Relaxed structures: CF on HfSe3

In the stack, the two sheets are strained by up to about 3% to share a cell.

The stack (C30F30Hf8Se24), relaxed in r2SCAN+rVV10:
92
Lattice="7.5869 0 0 3.7934 10.9944 0 0 0 26.524" pbc="T T F"
Se 0.948 0.75 7.024
Se 4.741 0.75 7.024
Se 4.742 3.108 7.024
Se 8.536 3.108 7.024
Se 4.741 6.247 7.024
Se 8.535 6.247 7.024
Se 4.742 8.605 7.024
Se 8.536 8.605 7.024
Hf 2.845 1.929 8.622
Hf 6.639 1.929 8.622
Hf 2.845 7.426 8.622
Hf 6.639 7.426 8.622
Se 2.846 4.678 9.59
Se 6.639 4.677 9.59
Se 6.639 10.175 9.59
Se 10.433 10.174 9.59
Se 0.948 1.929 10.567
Se 4.742 1.929 10.567
Se 4.742 7.426 10.567
Se 8.535 7.426 10.567
Hf 4.742 4.678 11.536
Hf 8.535 4.678 11.536
Hf 4.742 10.174 11.536
Hf 8.535 10.174 11.536
Se 2.845 0.357 13.135
Se 6.639 0.358 13.129
Se 2.845 3.498 13.127
Se 6.638 3.5 13.135
Se 2.846 5.857 13.134
Se 6.639 5.859 13.129
Se 6.638 8.993 13.13
Se 10.432 8.994 13.135
F 1.573 0.902 16.285
F 4.105 0.903 16.285
F 6.632 0.904 16.288
F 2.838 3.1 16.289
F 5.366 3.1 16.285
F 7.898 3.101 16.285
F 4.105 5.299 16.284
F 6.632 5.298 16.288
F 9.16 5.298 16.284
F 2.838 7.499 16.284
F 5.368 7.498 16.282
F 7.897 7.499 16.283
F 4.105 9.699 16.284
F 6.632 9.7 16.287
F 9.16 9.698 16.283
C 1.574 0.904 17.663
C 4.104 0.904 17.663
C 6.632 0.904 17.666
C 2.839 3.102 17.666
C 5.368 3.102 17.663
C 7.897 3.102 17.664
C 4.104 5.301 17.663
C 6.632 5.301 17.666
C 9.161 5.301 17.662
C 2.839 7.5 17.662
C 5.368 7.5 17.66
C 7.897 7.5 17.661
C 4.104 9.7 17.662
C 6.632 9.7 17.665
C 9.161 9.699 17.661
C 0.31 0.17 18.149
C 2.839 0.17 18.149
C 5.368 0.17 18.149
C 1.574 2.369 18.15
C 6.633 2.369 18.15
C 2.839 4.568 18.149
C 5.368 4.568 18.15
C 7.897 4.568 18.15
C 4.103 6.767 18.147
C 6.632 6.767 18.148
C 9.161 6.767 18.147
C 5.368 8.966 18.148
C 7.897 8.966 18.148
C 10.426 8.966 18.147
C 4.103 2.369 18.15
F 0.31 0.168 19.526
F 2.839 0.169 19.526
F 5.367 0.167 19.526
F 1.574 2.366 19.527
F 4.104 2.367 19.527
F 6.632 2.369 19.527
F 2.838 4.568 19.526
F 5.367 4.566 19.526
F 7.897 4.567 19.526
F 4.103 6.766 19.524
F 6.632 6.766 19.525
F 9.161 6.765 19.524
F 5.367 8.963 19.525
F 7.897 8.964 19.525
F 10.425 8.964 19.524
